Relaxed structures from a DFT study of the gas-phase abstraction Rh(acac)(cod) + H → Rh(cyclo[CH2CH2CHCHCH2CHCHCH])(acac) + H2; acac: acetylacetonate, cod: 1,5-cyclooctadiene

They can include metastable forms and fragments. Learned potentials proposed many of the starting structures.

A free molecule (13 C, 18 H, 2 O and 1 Rh atoms, doublet), relaxed in ωB97X-D3(BJ):
34
pbc="F F F"
Rh 0.142 0.157 0.031
C 0.185 -4.037 -1.049
H 0.654 -3.925 -2.039
H -0.593 -4.81 -1.098
H 0.973 -4.354 -0.349
C -0.352 -2.694 -0.607
O 0.522 -1.774 -0.534
C -1.726 -2.57 -0.324
H -2.335 -3.466 -0.445
C -2.388 -1.403 0.101
C -3.878 -1.458 0.357
H -4.304 -2.453 0.17
H -4.071 -1.167 1.401
H -4.379 -0.719 -0.286
O -1.856 -0.267 0.303
C 2.265 0.307 0.638
H 2.706 -0.692 0.729
C 2.017 0.987 1.838
H 2.29 0.494 2.775
C 1.182 2.245 1.89
H 0.943 2.485 2.936
H 1.709 3.124 1.484
C -0.111 1.969 1.131
H -0.99 1.787 1.759
C -0.339 2.211 -0.226
H -1.389 2.22 -0.54
C 0.635 2.853 -1.195
H 0.258 2.661 -2.212
H 0.641 3.952 -1.07
C 2.044 2.263 -1.063
H 2.584 2.38 -2.016
H 2.637 2.816 -0.319
C 1.996 0.781 -0.691
H 2.325 0.096 -1.481

The reactants' complex (13 C, 20 H, 2 O and 1 Rh atoms, doublet), relaxed in ωB97X-D3(BJ):
36
pbc="F F F"
Rh -1.009 0.296 0.104
C -1.608 -3.561 -1.854
H -1.148 -4.062 -2.717
H -2.698 -3.51 -2.001
H -1.43 -4.157 -0.945
C -1.077 -2.159 -1.639
O -1.556 -1.566 -0.627
C -0.142 -1.642 -2.557
H 0.159 -2.295 -3.377
C 0.372 -0.33 -2.558
C 1.273 0.097 -3.699
H 2.219 0.48 -3.287
H 1.483 -0.718 -4.404
H 0.792 0.928 -4.239
O 0.149 0.563 -1.69
C -0.292 2.263 0.509
H -0.722 2.89 -0.282
C -1.136 1.914 1.565
H -2.153 2.314 1.528
C -0.644 1.514 2.953
H 0.254 2.106 3.188
H -1.4 1.821 3.691
C -0.364 0.009 3.147
H 0.335 -0.13 3.992
H -1.3 -0.489 3.438
C 0.166 -0.71 1.925
H -0.173 -1.742 1.789
C 1.144 -0.248 1.094
H 1.509 -0.919 0.309
C 1.871 1.069 1.274
H 2.904 0.953 0.912
H 1.954 1.289 2.348
C 1.224 2.252 0.525
H 1.549 2.225 -0.525
H 1.595 3.205 0.946
H -2.098 0.05 1.165
